Relaxed structures: Cmcm InBr(010) on Fd-3m Si(111)

3 cells of InBr(010) on 5 of Si(111), with [10-1] along [1-21]; the film is strained by +4.1% and +0.1% in the plane and −1.5% along its normal. The learned potential PET-MAD placed the film on the substrate, for up to three pairs of terminations. DFT then relaxed up to 6 Å on each side of the interface, with the rest of the substrate held and the rest of the film rigid, and the same atoms of each slab alone.

The interface (24 Br, 5 H, 24 In and 80 Si atoms), relaxed in r2SCAN+rVV10:
133
Lattice="0 6.6516 0 -9.6007 -3.3258 0 0 0 64" pbc="T T F"
H -9.589 -3.32 7.634
H -7.669 0.006 7.634
H -3.829 0.006 7.634
H -5.749 3.332 7.634
H -1.909 3.332 7.634
Si -9.592 -3.322 9.128
Si -7.672 0.004 9.128
Si -3.832 0.004 9.128
Si -5.752 3.33 9.128
Si -1.911 3.33 9.128
Si -7.673 -2.215 9.884
Si -9.593 1.111 9.884
Si -5.753 1.111 9.884
Si -1.913 1.111 9.884
Si -3.833 4.437 9.884
Si -7.671 -2.214 12.233
Si -9.591 1.112 12.233
Si -5.751 1.112 12.233
Si -1.911 1.112 12.233
Si -3.831 4.438 12.233
Si -9.591 -1.106 13.013
Si -5.751 -1.106 13.013
Si -7.671 2.22 13.013
Si -3.831 2.22 13.013
Si -1.911 5.546 13.013
Si -5.76 -1.109 15.36
Si -7.681 2.217 15.36
Si -3.84 2.217 15.36
Si 0 2.217 15.36
Si -1.92 5.543 15.36
Si -7.681 0 16.143
Si -3.84 0 16.143
Si 0 0 16.143
Si -5.76 3.326 16.143
Si -1.92 3.326 16.143
Si -7.681 0 18.495
Si -3.84 0 18.495
Si 0 0 18.495
Si -5.76 3.326 18.495
Si -1.92 3.326 18.495
Si -7.681 -2.217 19.279
Si -5.76 1.109 19.279
Si -1.92 1.109 19.279
Si -3.84 4.434 19.279
Si 0 4.434 19.279
Si -7.681 -2.217 21.631
Si -5.76 1.109 21.631
Si -1.92 1.109 21.631
Si -3.84 4.434 21.631
Si 0 4.434 21.631
Si -5.76 -1.109 22.415
Si -7.681 2.217 22.415
Si -3.84 2.217 22.415
Si 0 2.217 22.415
Si -1.92 5.543 22.415
Si -5.76 -1.109 24.766
Si -7.681 2.217 24.766
Si -3.84 2.217 24.766
Si 0 2.217 24.766
Si -1.92 5.543 24.766
Si -7.681 0 25.55
Si -3.84 0 25.55
Si 0 0 25.55
Si -5.76 3.326 25.55
Si -1.92 3.326 25.55
Si -7.721 -0.005 27.922
Si -3.82 0 27.88
Si -9.596 3.325 27.931
Si -5.771 3.342 27.889
Si -1.891 3.333 27.919
Si -5.764 1.1 28.557
Si -3.831 4.428 28.631
Si -7.676 -2.219 28.739
Si -1.918 1.117 28.698
Si -0.006 4.463 28.809
Si -5.761 1.082 30.863
Si -3.869 4.44 30.968
Si -7.643 -2.243 31.125
Si -1.987 1.105 31.059
Si -0.014 4.474 31.242
Si -5.723 -1.075 31.815
Si -3.93 2.241 31.766
Si -0.021 2.187 31.786
Si -7.569 2.172 31.888
Si -2.042 5.565 31.92
In -3.861 -0.43 33.876
In -5.787 1.858 33.928
In -0.059 1.975 34.33
Br -9.58 2.786 34.984
Br -2.252 2.998 35.323
Br -7.598 -0.283 35.538
Br -5.946 2.873 36.522
Br -3.565 -0.57 36.796
In -0.68 5.3 37.74
In -3.303 2.14 38.03
Br -0.161 1.53 38.101
In -6.726 -1.411 38.151
In -4.833 0.126 40.725
In -8.034 3.452 40.725
In -1.633 3.452 40.725
Br -8.03 0.13 41.269
Br -1.629 0.13 41.269
Br -4.83 3.456 41.269
Br -4.829 0.126 43.683
Br -8.029 3.452 43.683
Br -1.629 3.452 43.683
In -8.036 0.134 44.233
In -1.635 0.134 44.233
In -4.836 3.459 44.233
In -6.433 1.789 46.74
In -0.033 1.789 46.74
In -3.233 5.115 46.74
Br -6.43 -1.533 47.284
Br -3.229 1.793 47.284
Br -0.029 5.119 47.284
Br -6.429 1.789 49.697
Br -0.029 1.789 49.697
Br -3.229 5.115 49.697
In -6.436 -1.529 50.248
In -3.236 1.797 50.248
In -0.035 5.122 50.248
In -4.827 0.121 52.801
In -8.027 3.447 52.801
In -1.627 3.447 52.801
Br -8.023 0.139 53.321
Br -1.623 0.139 53.321
Br -4.823 3.464 53.321
Br -4.827 0.129 55.764
Br -8.027 3.454 55.764
Br -1.627 3.454 55.764
In -8.03 0.127 56.299
In -1.63 0.127 56.299
In -4.83 3.452 56.299

The strained slab of Cmcm InBr(010) alone (24 Br and 24 In atoms), relaxed in r2SCAN+rVV10:
48
Lattice="0 6.6516 0 -9.6007 -3.3258 0 0 0 35.84" pbc="T T F"
In -6.457 1.757 7.151
In -0.056 1.76 7.15
In -3.256 5.084 7.151
Br -6.455 -1.583 7.686
Br -3.256 1.763 7.685
Br -0.056 5.12 7.687
Br -6.458 1.746 10.088
Br -0.054 1.783 10.087
Br -3.255 5.087 10.088
In -6.457 -1.569 10.634
In -3.257 1.756 10.633
In -0.056 5.08 10.635
In -4.859 0.095 13.169
In -8.06 3.421 13.169
In -1.659 3.421 13.169
Br -8.056 0.099 13.713
Br -1.656 0.099 13.713
Br -4.856 3.425 13.713
Br -4.855 0.096 16.126
Br -8.056 3.421 16.126
Br -1.655 3.421 16.126
In -8.062 0.103 16.677
In -1.662 0.103 16.677
In -4.862 3.429 16.677
In -6.46 1.758 19.183
In -0.059 1.758 19.183
In -3.259 5.084 19.183
Br -6.456 -1.563 19.728
Br -3.256 1.762 19.728
Br -0.055 5.088 19.728
Br -6.455 1.759 22.141
Br -0.055 1.759 22.141
Br -3.255 5.084 22.141
In -6.462 -1.56 22.692
In -3.262 1.766 22.692
In -0.062 5.092 22.692
In -4.854 0.09 25.244
In -8.054 3.416 25.244
In -1.653 3.416 25.244
Br -8.049 0.108 25.764
Br -1.649 0.108 25.764
Br -4.849 3.434 25.764
Br -4.853 0.098 28.208
Br -8.054 3.424 28.208
Br -1.653 3.424 28.208
In -8.056 0.096 28.743
In -1.656 0.096 28.743
In -4.856 3.422 28.743
